Relaxed structures: Fm-3m Cu(111) on P63/mmc Tc(0001)

9 cells of Cu(111) on 7 of Tc(0001), with [1-10] along [5-4-10]; the film is strained by −4.5% and −4.5% in the plane and +2.7% along its normal. The learned potential PET-MAD placed the film on the substrate, for up to three pairs of terminations. DFT then relaxed up to 6 Å on each side of the interface, with the rest of the substrate held and the rest of the film rigid, and the same atoms of each slab alone.

The interface (Cu54Tc42), relaxed in r2SCAN+rVV10:
96
Lattice="-1.3667 7.1014 0 -5.4666 -4.7343 0 0 0 38.4" pbc="T T F"
Tc -5.462 -3.153 7.41
Tc -4.095 -0.786 7.41
Tc -1.362 -0.786 7.41
Tc -5.462 1.581 7.41
Tc -2.728 1.581 7.41
Tc -4.095 3.948 7.41
Tc -1.361 3.948 7.41
Tc -5.461 -1.572 9.507
Tc -2.728 -1.572 9.507
Tc -4.094 0.795 9.507
Tc -1.361 0.795 9.507
Tc -5.461 3.162 9.507
Tc -2.728 3.162 9.507
Tc -1.361 5.529 9.507
Tc -5.466 -3.158 11.715
Tc -4.099 -0.791 11.715
Tc -1.366 -0.791 11.715
Tc -5.466 1.576 11.715
Tc -2.732 1.576 11.715
Tc -4.099 3.943 11.715
Tc -1.366 3.943 11.715
Tc -5.47 -1.58 13.824
Tc -2.738 -1.582 13.826
Tc -4.104 0.789 13.822
Tc -1.371 0.787 13.825
Tc -5.473 3.151 13.82
Tc -2.736 3.152 13.825
Tc -1.371 5.519 13.82
Tc -5.459 -3.142 16.129
Tc -4.095 -0.786 16.11
Tc -1.357 -0.78 16.114
Tc -5.457 1.58 16.117
Tc -2.718 1.577 16.139
Tc -4.088 3.945 16.113
Tc -1.369 3.943 16.133
Tc -2.724 -1.591 18.159
Tc -5.46 -1.521 18.195
Tc -4.09 0.766 18.19
Tc -1.313 0.771 18.204
Tc -2.772 3.133 18.209
Tc -5.467 3.152 18.181
Tc -1.365 5.534 18.186
Cu -3.7 -0.659 20.441
Cu -4.554 4.1 20.448
Cu -5.901 0.11 20.489
Cu -4.147 1.796 20.521
Cu -6.453 2.461 20.484
Cu -2.762 5.673 20.457
Cu -5.497 -2.333 20.575
Cu -1.945 0.943 20.625
Cu -2.234 3.327 20.648
Cu -4.573 -3.298 22.643
Cu -2.765 -1.699 22.592
Cu -5.046 -0.925 22.63
Cu -0.944 -0.123 22.647
Cu -5.5 1.452 22.63
Cu -3.245 0.66 22.671
Cu -1.396 2.236 22.722
Cu -3.673 3.038 22.664
Cu -1.845 4.631 22.672
Cu -4.133 -1.969 24.75
Cu -2.313 -0.393 24.758
Cu -4.595 0.396 24.766
Cu -0.486 1.185 24.782
Cu -2.772 1.975 24.788
Cu -5.045 2.763 24.768
Cu -0.945 3.558 24.783
Cu -3.226 4.348 24.765
Cu -1.4 5.926 24.772
Cu -5.506 -2.246 26.89
Cu -3.684 -0.668 26.89
Cu -5.961 0.121 26.89
Cu -1.861 0.91 26.89
Cu -4.139 1.699 26.89
Cu -6.417 2.488 26.89
Cu -2.317 3.277 26.89
Cu -4.595 4.066 26.89
Cu -2.772 5.644 26.89
Cu -4.6 -3.306 28.979
Cu -2.778 -1.728 28.979
Cu -5.056 -0.939 28.979
Cu -0.956 -0.149 28.979
Cu -3.233 0.64 28.979
Cu -5.511 1.429 28.979
Cu -1.411 2.218 28.979
Cu -3.689 3.007 28.979
Cu -1.867 4.585 28.979
Cu -4.144 -1.99 31.075
Cu -2.322 -0.412 31.075
Cu -4.6 0.377 31.075
Cu -0.5 1.166 31.075
Cu -2.778 1.955 31.075
Cu -5.056 2.744 31.075
Cu -0.956 3.533 31.075
Cu -3.233 4.322 31.075
Cu -1.411 5.901 31.075

The strained slab of Fm-3m Cu(111) alone (Cu54), relaxed in r2SCAN+rVV10:
54
Lattice="-1.3667 7.1014 0 -5.4666 -4.7343 0 0 0 24" pbc="T T F"
Cu -5.499 -2.225 6.699
Cu -3.677 -0.647 6.699
Cu -5.954 0.142 6.699
Cu -1.854 0.931 6.699
Cu -4.132 1.72 6.699
Cu -6.41 2.509 6.699
Cu -2.31 3.298 6.699
Cu -4.588 4.087 6.699
Cu -2.765 5.665 6.699
Cu -4.587 -3.274 8.812
Cu -2.765 -1.696 8.812
Cu -5.043 -0.906 8.812
Cu -0.943 -0.118 8.812
Cu -3.22 0.672 8.812
Cu -5.498 1.461 8.812
Cu -1.398 2.25 8.812
Cu -3.676 3.039 8.812
Cu -1.854 4.617 8.812
Cu -4.132 -1.957 10.926
Cu -2.309 -0.379 10.926
Cu -4.587 0.411 10.926
Cu -0.487 1.2 10.926
Cu -2.765 1.989 10.926
Cu -5.043 2.778 10.926
Cu -0.943 3.567 10.926
Cu -3.221 4.356 10.926
Cu -1.398 5.934 10.926
Cu -5.502 -2.229 13.042
Cu -3.679 -0.651 13.042
Cu -5.957 0.138 13.042
Cu -1.857 0.927 13.042
Cu -4.135 1.716 13.042
Cu -6.413 2.505 13.042
Cu -2.313 3.294 13.042
Cu -4.59 4.083 13.042
Cu -2.768 5.661 13.042
Cu -4.596 -3.288 15.131
Cu -2.774 -1.71 15.131
Cu -5.051 -0.921 15.131
Cu -0.952 -0.132 15.131
Cu -3.229 0.657 15.131
Cu -5.507 1.446 15.131
Cu -1.407 2.235 15.131
Cu -3.685 3.024 15.131
Cu -1.863 4.602 15.131
Cu -4.14 -1.973 17.228
Cu -2.318 -0.395 17.228
Cu -4.596 0.394 17.228
Cu -0.496 1.183 17.228
Cu -2.774 1.973 17.228
Cu -5.051 2.762 17.228
Cu -0.951 3.551 17.228
Cu -3.229 4.34 17.228
Cu -1.407 5.918 17.228
